Relaxed surfaces of PbSn7Te8 (Fm-3m)

Miller indices refer to the conventional cell with roughly a = 12.7 Å. A slab's termination, or an adsorbate's site, needn't be the most stable one. Unless it was free, the lattice is the bulk crystal's, which may come from another functional.

A (110) slab (3 Pb, 21 Sn and 24 Te atoms), relaxed in r2SCAN+rVV10:
48
Lattice="8.9835 0 0 0 12.7046 0 0 0 27.9429" pbc="T T F"
Te 2.307 0 7.202
Te 2.267 6.352 7.234
Sn 2.254 3.169 7.519
Sn 2.254 9.535 7.519
Pb 0.166 0 9.399
Sn 4.261 0 9.403
Te 0.016 3.207 9.446
Sn 0.206 6.352 9.371
Sn 4.267 6.352 9.404
Te 0.016 9.498 9.446
Te 4.468 3.176 9.455
Te 4.468 9.528 9.455
Te 2.274 0 11.645
Sn 2.247 3.171 11.567
Te 2.221 6.352 11.593
Sn 2.247 9.534 11.567
Te 6.775 6.352 11.723
Te 6.739 0 11.77
Sn 6.745 3.184 11.851
Sn 6.745 9.521 11.851
Sn 4.641 0 13.971
Sn 8.799 0 13.971
Te 4.492 3.142 13.971
Te 8.975 3.178 13.971
Pb 4.614 6.352 13.971
Sn 8.782 6.352 13.971
Te 8.975 9.527 13.971
Te 4.492 9.562 13.971
Sn 6.745 3.184 16.092
Sn 6.745 9.521 16.092
Te 6.739 0 16.173
Te 6.775 6.352 16.22
Te 2.274 0 16.297
Sn 2.247 3.171 16.376
Te 2.221 6.352 16.35
Sn 2.247 9.534 16.376
Pb 0.166 0 18.544
Sn 4.261 0 18.54
Te 0.016 3.207 18.497
Te 4.468 3.176 18.488
Sn 4.267 6.352 18.539
Te 0.016 9.498 18.497
Te 4.468 9.528 18.488
Sn 0.206 6.352 18.572
Sn 2.254 3.169 20.423
Sn 2.254 9.535 20.423
Te 2.307 0 20.741
Te 2.267 6.352 20.709

A (100) slab (2 Pb, 14 Sn and 16 Te atoms), relaxed in r2SCAN+rVV10 with the first 16 atoms held:
32
Lattice="8.9835 0 0 0 8.9835 0 0 0 23.9821" pbc="T T F"
Te 0 0 10.42
Te 4.492 0 10.386
Sn 2.246 2.246 10.386
Sn 6.738 2.246 10.386
Te 0 4.492 10.386
Te 4.492 4.492 10.352
Sn 2.246 6.738 10.386
Sn 6.738 6.738 10.386
Sn 0 0 13.562
Sn 4.492 0 13.562
Te 2.222 2.222 13.562
Te 6.761 2.222 13.562
Sn 0 4.492 13.562
Pb 4.492 4.492 13.562
Te 2.222 6.761 13.562
Te 6.761 6.761 13.562
Te 2.269 2.269 7.345
Te 6.715 2.269 7.345
Te 2.269 6.715 7.345
Te 6.715 6.715 7.345
Pb 0 0 7.369
Sn 4.492 0 7.428
Sn 0 4.492 7.428
Sn 4.492 4.492 7.384
Sn 2.246 2.246 16.529
Sn 6.738 2.246 16.529
Sn 2.246 6.738 16.529
Sn 6.738 6.738 16.529
Te 0 0 16.619
Te 4.492 0 16.589
Te 0 4.492 16.589
Te 4.492 4.492 16.691

A (310) slab (6 Pb, 42 Sn and 48 Te atoms), relaxed in r2SCAN+rVV10:
96
Lattice="12.7046 0 0 0 20.0877 0 0 0 26.4726" pbc="T T F"
Te 6.194 13.047 7.326
Te 12.549 2.91 7.356
Sn 9.677 2.997 7.57
Sn 3.324 13.115 7.563
Te 9.497 5.913 8.249
Sn 0.066 5.767 8.349
Te 3.077 5.929 8.259
Te 3.133 16.018 8.286
Te 9.465 15.959 8.275
Pb 6.359 5.965 8.432
Sn 6.47 15.86 8.401
Sn 0.096 16.058 8.477
Te 6.269 8.917 9.15
Te 12.608 8.972 9.145
Te 12.654 18.927 9.132
Te 6.293 19.132 9.11
Sn 3.186 8.782 9.258
Sn 9.575 18.799 9.27
Sn 9.618 8.983 9.36
Sn 3.314 19.083 9.371
Sn 0.111 2.037 10.141
Te 3.113 2.029 10.147
Te 9.437 12.033 10.142
Sn 6.415 12.064 10.095
Sn 6.49 1.912 10.222
Pb 0.065 11.961 10.218
Te 9.51 1.99 10.341
Te 3.185 12.057 10.32
Sn 3.209 5.031 11.079
Sn 9.549 4.997 11.124
Sn 9.569 15.044 11.073
Sn 3.226 15.056 11.141
Te 12.637 4.982 11.214
Te 6.3 14.987 11.243
Te 6.275 5.04 11.304
Te 12.644 15.077 11.256
Sn 0.036 8.124 12.004
Sn 6.368 8.063 12.046
Sn 0.021 18.104 12.046
Pb 6.387 18.14 12.034
Te 3.096 8.06 12.132
Te 9.453 8.062 12.148
Te 9.523 18.069 12.149
Te 3.11 18.124 12.156
Sn 3.237 1.099 13.023
Sn 9.55 11.105 13.035
Te 6.301 1.11 13.061
Te 12.626 11.074 13.12
Sn 9.589 0.91 13.449
Te 12.653 0.899 13.411
Sn 3.198 10.991 13.438
Te 6.274 11.022 13.353
Te 3.171 4.028 14.324
Te 9.462 3.972 14.316
Te 3.101 14.034 14.325
Te 9.448 14.037 14.341
Pb 0.035 3.957 14.438
Sn 6.373 3.993 14.426
Sn 0.016 14.034 14.427
Sn 6.388 13.972 14.469
Te 6.291 7.02 15.217
Te 12.652 7.109 15.23
Te 12.627 17.057 15.169
Sn 9.579 7.041 15.331
Sn 3.197 17.1 15.349
Te 6.285 17.114 15.258
Sn 3.217 7.052 15.399
Sn 9.561 17.066 15.394
Te 3.158 0.019 16.131
Te 9.538 10.039 16.153
Sn 0.138 0.097 16.251
Te 3.084 10.064 16.33
Pb 6.417 10.135 16.255
Sn 6.463 20.059 16.331
Te 9.465 20.067 16.326
Sn 0.063 10.032 16.378
Sn 9.666 3.014 17.102
Sn 3.266 13.114 17.113
Sn 3.223 3.298 17.203
Sn 9.538 13.315 17.215
Te 6.302 3.17 17.34
Te 6.255 13.125 17.328
Te 12.621 13.179 17.323
Te 12.645 2.964 17.363
Sn 6.448 6.039 17.996
Pb 0.006 16.132 18.04
Sn 0.118 6.236 18.071
Sn 6.418 16.329 18.124
Te 3.112 6.137 18.198
Te 9.486 6.078 18.187
Te 3.145 16.184 18.223
Te 9.429 16.167 18.213
Sn 9.677 8.982 18.91
Sn 3.324 19.099 18.903
Te 12.546 9.05 19.146
Te 6.197 19.186 19.116

A (511) slab (5 Pb, 35 Sn and 40 Te atoms), relaxed in r2SCAN+rVV10 with the first 28 atoms held:
80
Lattice="8.9835 0 0 -4.4918 23.3398 0 0 0 26.645" pbc="T T F"
Te 0 5.187 11.489
Te 4.492 5.177 11.521
Te -2.222 16.879 11.495
Te 2.222 16.879 11.495
Sn 2.246 7.348 12.1
Sn 6.738 7.348 12.1
Sn 0 19.018 12.1
Sn 4.492 19.018 12.1
Te 0 9.518 12.679
Te 4.492 9.509 12.711
Te -2.222 21.156 12.705
Te 2.222 21.156 12.705
Pb 0 0 13.322
Sn 4.492 0 13.322
Sn -2.246 11.67 13.322
Sn 2.246 11.67 13.322
Te 2.27 2.184 13.94
Te 6.714 2.184 13.94
Te 0 13.831 13.934
Te 4.492 13.822 13.966
Sn 0 4.322 14.545
Sn 4.492 4.322 14.545
Sn -2.246 15.992 14.545
Sn 2.246 15.992 14.545
Te 2.27 6.46 15.15
Te 6.714 6.46 15.15
Te 0 18.162 15.124
Te 4.492 18.153 15.156
Sn -0.004 1.914 7.434
Sn 2.245 13.633 7.446
Te 2.197 3.795 7.837
Te 6.788 3.8 7.837
Te 4.441 15.55 7.761
Te 0.027 15.503 7.854
Sn 0.003 5.821 8.586
Pb 4.469 6.087 8.643
Sn 2.239 17.493 8.574
Sn -2.293 17.808 8.712
Te 6.745 8.194 9.126
Te -0.025 19.863 9.097
Te 2.236 8.196 9.154
Te 4.498 19.855 9.151
Sn 4.511 10.18 9.824
Sn -0.056 10.267 9.82
Sn -2.217 21.844 9.821
Sn 2.158 21.918 9.858
Te -0.011 0.894 10.198
Te 2.213 12.535 10.208
Te 4.496 0.842 10.371
Te -2.213 12.481 10.377
Sn 2.273 2.978 10.72
Sn 6.694 2.964 10.704
Sn -0.041 14.626 10.693
Pb 4.517 14.673 10.714
Sn 4.469 8.69 15.936
Pb 0.036 8.666 15.953
Sn -2.282 20.358 15.958
Sn 2.3 20.376 15.979
Te 2.271 10.867 16.27
Te 6.71 10.808 16.439
Te -0.002 22.461 16.412
Te 4.479 22.49 16.361
Sn 6.807 1.391 16.787
Sn 2.233 1.481 16.827
Sn 0.073 13.07 16.78
Sn 4.468 13.125 16.85
Te 0.003 3.486 17.509
Te 4.466 3.474 17.519
Te -2.267 15.156 17.496
Te 2.264 15.153 17.522
Sn 2.287 5.515 17.934
Sn 4.531 17.219 17.935
Sn 6.722 5.839 18.074
Pb -0.001 17.508 18.112
Te 4.496 7.831 18.786
Te -2.274 19.57 18.825
Te 2.252 19.581 18.833
Te -0.08 7.795 18.893
Sn 6.722 9.706 19.206
Sn -0.008 21.412 19.187

A (310) slab (6 Pb, 42 Sn and 48 Te atoms), relaxed in r2SCAN+rVV10 with the first 32 atoms held:
96
Lattice="12.7046 0 0 0 20.0877 0 0 0 25.5002" pbc="T T F"
Pb 0 0 11.228
Te 3.21 0 11.228
Sn 6.352 0 11.228
Te 9.495 0 11.228
Sn 0 10.044 11.228
Te 3.176 10.044 11.228
Sn 6.352 10.044 11.228
Te 9.528 10.044 11.228
Te 0 3.045 12.243
Sn 3.176 3.013 12.232
Te 6.352 2.981 12.221
Sn 9.528 3.013 12.232
Te 0 13.068 12.2
Sn 3.176 13.057 12.232
Sn 9.528 13.057 12.232
Te 6.352 13.046 12.264
Sn 0 6.026 13.236
Te 3.142 6.026 13.236
Pb 6.352 6.026 13.236
Te 9.562 6.026 13.236
Sn 0 16.07 13.236
Te 3.176 16.07 13.236
Sn 6.352 16.07 13.236
Te 9.528 16.07 13.236
Te 0 9.008 14.23
Sn 3.176 9.039 14.241
Sn 9.528 9.039 14.241
Sn 3.176 19.083 14.241
Te 6.352 19.094 14.209
Sn 9.528 19.083 14.241
Te 6.352 9.071 14.251
Te 0 19.073 14.273
Te 3.207 7.977 7.235
Te 9.498 7.977 7.235
Te 3.178 18.04 7.24
Te 9.527 18.04 7.24
Pb 0 8.096 7.361
Sn 6.352 8.105 7.385
Sn 0 18.191 7.403
Sn 6.352 18.202 7.428
Te 0 0.932 8.16
Te 6.352 0.93 8.222
Te 6.352 10.906 8.218
Sn 3.175 0.727 8.333
Sn 9.53 0.727 8.333
Sn 3.171 10.761 8.336
Sn 9.533 10.761 8.336
Te 0 10.972 8.253
Te 3.176 3.969 9.343
Te 9.528 3.969 9.343
Te 3.143 14.01 9.333
Te 9.562 14.01 9.333
Sn 0 3.941 9.448
Sn 6.352 3.913 9.438
Sn 0 13.971 9.399
Pb 6.352 13.973 9.391
Sn 3.175 6.915 9.987
Sn 9.529 6.915 9.987
Sn 3.172 16.965 9.977
Sn 9.533 16.965 9.977
Te 6.352 7.03 10.124
Te 0 17.045 10.124
Te 0 7.01 10.18
Te 6.352 17.096 10.152
Te 3.177 2.01 15.312
Te 9.527 2.01 15.312
Te 3.208 12.053 15.309
Te 9.496 12.053 15.309
Sn 0 2.121 15.492
Sn 6.352 2.126 15.525
Pb 0 12.133 15.484
Sn 6.352 12.149 15.502
Sn 3.179 5.094 16.028
Sn 9.526 5.094 16.028
Sn 3.167 15.152 16.023
Sn 9.538 15.152 16.023
Te 0 5.061 16.135
Te 6.352 15.114 16.128
Te 0 15.175 16.123
Te 6.352 5.049 16.216
Sn 0 8.29 17.139
Sn 6.352 8.311 17.137
Te 3.177 8.127 17.213
Te 9.528 8.127 17.213
Te 3.145 18.174 17.225
Te 9.56 18.174 17.225
Pb 6.352 18.323 17.173
Sn 0 18.37 17.169
Sn 3.182 0.911 18.044
Sn 9.522 0.911 18.044
Sn 3.167 10.939 18.046
Sn 9.538 10.939 18.046
Te 0 1.076 18.236
Te 6.352 11.074 18.248
Te 6.352 1.118 18.276
Te 0 11.016 18.314

A (210) slab (4 Pb, 28 Sn and 32 Te atoms), relaxed in r2SCAN+rVV10 with the first 32 atoms held:
64
Lattice="12.7046 0 0 -6.3523 14.2042 0 0 0 24.4081" pbc="T T F"
Sn 3.176 0 10.066
Te 6.352 0.03 10.081
Sn 9.528 0 10.066
Te -3.176 7.102 10.066
Sn 0 7.102 10.066
Te 3.176 7.102 10.066
Sn 6.352 7.102 10.066
Te 6.352 14.174 10.051
Pb 0 2.841 11.486
Te 3.21 2.841 11.486
Sn 6.352 2.841 11.486
Te 9.495 2.841 11.486
Sn -3.176 9.943 11.486
Te 0 9.928 11.516
Sn 3.176 9.943 11.486
Te 6.352 9.958 11.456
Te 0 5.712 12.922
Sn 3.176 5.682 12.907
Te 6.352 5.652 12.892
Sn 9.528 5.682 12.907
Te -3.176 12.784 12.907
Sn 0 12.784 12.907
Te 3.176 12.784 12.907
Sn 6.352 12.784 12.907
Sn 3.176 1.42 14.327
Te 6.352 1.435 14.297
Sn 9.528 1.42 14.327
Te -3.142 8.522 14.327
Sn 0 8.522 14.327
Te 3.142 8.522 14.327
Pb 6.352 8.522 14.327
Te 0 1.405 14.357
Te 0 8.356 7.331
Te 3.177 1.32 7.365
Te 9.528 1.32 7.365
Te 6.352 8.397 7.355
Sn 0 1.464 7.506
Sn 6.352 1.486 7.517
Sn -3.16 8.56 7.511
Sn 3.16 8.56 7.511
Te 0 4.187 8.6
Sn 3.173 3.951 8.697
Sn 9.531 3.951 8.697
Te 6.352 4.18 8.669
Sn 6.352 11.038 8.654
Pb 0 11.091 8.669
Te -3.207 11.27 8.683
Te 3.207 11.27 8.683
Te 3.176 4.355 15.702
Te 9.528 4.355 15.702
Sn 0 4.591 15.703
Sn 6.352 4.566 15.695
Te 0 11.436 15.693
Te 6.352 11.5 15.734
Sn -3.173 11.684 15.693
Sn 3.173 11.684 15.693
Sn 3.181 7.052 16.884
Sn 9.524 7.052 16.884
Pb 0 14.184 16.945
Sn 6.352 14.179 16.926
Te 3.149 0.112 17.042
Te 9.556 0.112 17.042
Te 6.352 7.135 17.112
Te 0 7.194 17.053

A (210) slab (4 Pb, 28 Sn and 32 Te atoms), relaxed in r2SCAN+rVV10 with the first 32 atoms held:
64
Lattice="12.7046 0 0 -6.3523 14.2042 0 0 0 27.2489" pbc="T T F"
Sn 3.176 2.841 11.501
Te 6.352 2.811 11.486
Sn 9.528 2.841 11.501
Te 0 2.871 11.516
Te -3.176 9.943 11.501
Sn 0 9.943 11.501
Te 3.176 9.943 11.501
Sn 6.352 9.943 11.501
Sn 0 5.682 12.922
Te 3.142 5.682 12.922
Pb 6.352 5.682 12.922
Te 9.562 5.682 12.922
Sn -3.176 12.784 12.922
Te 0 12.799 12.892
Sn 3.176 12.784 12.922
Te 6.352 12.769 12.952
Sn 0 1.42 14.342
Te 3.176 1.42 14.342
Sn 6.352 1.42 14.342
Te 9.528 1.42 14.342
Sn -3.176 8.522 14.342
Te 0 8.492 14.327
Sn 3.176 8.522 14.342
Te 6.352 8.553 14.357
Te 0 4.276 15.732
Te 6.352 4.246 15.793
Sn 3.176 4.261 15.763
Sn 9.528 4.261 15.763
Te -3.21 11.363 15.763
Pb 0 11.363 15.763
Te 3.21 11.363 15.763
Sn 6.352 11.363 15.763
Te 0 1.564 7.241
Te 6.352 1.537 7.291
Sn 3.165 1.569 7.547
Sn 9.539 1.569 7.547
Sn 0 4.142 8.783
Sn 6.352 4.15 8.789
Te 3.175 4.236 8.752
Te 9.529 4.236 8.752
Pb 0 0.187 9.931
Sn 6.352 0.217 9.898
Te 3.208 0.059 10.082
Te 9.497 0.059 10.082
Te 0 7.108 10.218
Te 6.352 7.143 10.151
Sn -3.173 7.14 10.331
Sn 3.173 7.14 10.331
Sn -3.174 14.182 16.928
Sn 3.174 14.182 16.928
Te 0 0.018 17.038
Te 6.352 0.082 17.061
Te 3.176 7.039 17.175
Te 9.528 7.039 17.175
Sn 0 6.865 17.327
Sn 6.352 6.87 17.333
Pb 0 2.934 18.52
Te 3.208 2.883 18.533
Te 9.496 2.883 18.533
Sn 6.352 2.97 18.523
Sn 3.171 5.565 19.719
Sn 9.534 5.565 19.719
Te 6.352 5.638 19.967
Te 0 5.688 19.99

A (111) slab (2 Pb, 14 Sn and 16 Te atoms), relaxed in r2SCAN+rVV10 with the first 12 atoms held:
32
Lattice="8.9835 0 0 -4.4918 7.7799 0 0 0 29.09" pbc="T T F"
Te 2.27 1.31 12.731
Te 6.714 1.31 12.731
Te 0 5.187 12.711
Te 4.492 5.159 12.731
Sn 0 2.593 14.545
Sn 4.492 2.593 14.545
Sn -2.246 6.483 14.545
Sn 2.246 6.483 14.545
Te 0 0 16.379
Te 4.492 0.027 16.359
Te 2.27 3.876 16.359
Te 6.714 3.876 16.359
Sn 2.248 1.229 7.601
Sn 6.735 1.229 7.601
Te 4.492 2.605 9.023
Te 0 2.654 8.983
Te -2.187 6.464 8.977
Te 2.187 6.464 8.977
Sn 0 7.693 10.679
Pb 4.492 7.716 10.706
Sn 2.244 3.863 11.066
Sn 6.739 3.863 11.066
Sn 4.492 5.212 18.005
Pb 0 5.208 18.071
Sn 2.248 1.371 18.382
Sn 6.735 1.371 18.382
Te 0 2.578 20.091
Te 4.492 2.603 20.055
Te -2.264 6.506 20.111
Te 2.264 6.506 20.111
Sn 0 0.087 21.54
Sn 4.492 0.103 21.507
